Relaxed structures: In0.1875Al0.0625Ga0.75As/GaAs0.75Sb0.25 on GaAs(001)

Each layer is strained to the substrate's lattice, and an alloy is one quasirandom cell.

A superlattice of the two layers (AlAs42Ga42In5Sb6), relaxed in r2SCAN:
96
Lattice="7.9917 0 0 0 7.9917 0 0 0 35.0339" pbc="T T T"
Ga 0.025 3.963 0.638
In 0.046 0.014 0.698
Ga 3.987 3.885 0.694
Ga 3.944 0.106 0.784
As 6.004 3.884 2.045
As 2.008 3.972 2.136
As 5.919 0.119 2.176
As 2.067 0.015 2.315
Ga 5.98 2.041 3.637
Ga 2.046 5.943 3.629
In 5.962 5.959 3.596
Ga 2.01 2.043 3.66
As 7.984 2.1 5.029
As 4 2.021 5.105
As 0.093 5.89 5.066
As 3.92 5.986 5.182
In 0.01 0.009 6.554
Ga 3.98 0.021 6.564
Al 0.012 3.988 6.558
Ga 3.985 3.986 6.559
As 2.011 3.985 7.98
As 5.981 3.999 7.961
As 2.088 0.007 8.091
As 5.9 7.99 8.072
Ga 2.032 2.033 9.435
Ga 5.952 2.036 9.433
Ga 2.036 5.956 9.441
Ga 5.953 5.955 9.437
As 0.007 2.09 10.774
As 7.99 5.899 10.795
As 3.98 2.022 10.897
As 3.996 5.971 10.917
In 0.009 0.011 12.298
Ga 3.985 0.012 12.303
Ga 0.022 3.981 12.302
Ga 3.981 3.986 12.347
As 6.006 3.915 13.702
As 5.896 0.087 13.78
As 1.995 4.003 13.792
As 2.091 7.983 13.827
Ga 2.024 1.991 15.212
Ga 5.967 2.021 15.232
Ga 2.015 6.001 15.245
In 5.981 5.974 15.264
As 0.012 1.976 16.603
As 3.983 2.006 16.685
As 0.105 6.016 16.749
As 3.894 5.997 16.785
Ga 0.094 3.946 18.038
Ga 0.013 0.052 18.128
Ga 3.897 3.977 18.122
Ga 3.986 0.028 18.166
As 1.98 0.047 19.569
As 6.016 0.039 19.584
As 1.964 3.95 19.575
Sb 6.022 3.983 19.587
Ga 1.923 5.997 20.909
Ga 1.99 1.994 21.044
Ga 6.106 6.097 21.057
Ga 5.999 1.923 21.153
As 0.044 1.983 22.521
As 3.95 1.979 22.517
As 0.072 6.012 22.492
Sb 3.961 6.004 22.489
Ga 0.083 4 23.921
Ga 0.103 7.989 23.939
Ga 3.889 0.079 24.019
Ga 3.906 3.907 24
As 1.975 0.012 25.479
Sb 6.011 0.009 25.487
As 1.976 3.981 25.477
Sb 6.008 3.983 25.495
Ga 1.978 1.98 26.913
Ga 1.994 6.008 26.896
Ga 6.008 1.993 27.116
Ga 5.992 5.996 27.097
As 0.058 1.979 28.424
As 3.938 1.972 28.41
As 0.054 6.011 28.42
As 3.937 6.019 28.408
Ga 0.105 3.985 29.79
Ga 3.883 3.998 29.77
Ga 0.027 0.011 29.871
Ga 3.97 7.988 29.887
As 1.985 0.003 31.323
As 6.01 0.02 31.295
As 2.003 3.984 31.291
Sb 5.981 3.985 31.265
Ga 2.01 2.003 32.738
Ga 1.943 5.978 32.698
Ga 5.974 1.928 32.833
Ga 6.074 6.075 32.762
As 3.955 1.963 34.241
As 0.032 2.058 34.155
As 0.029 5.92 34.194
Sb 3.989 6.022 34.281
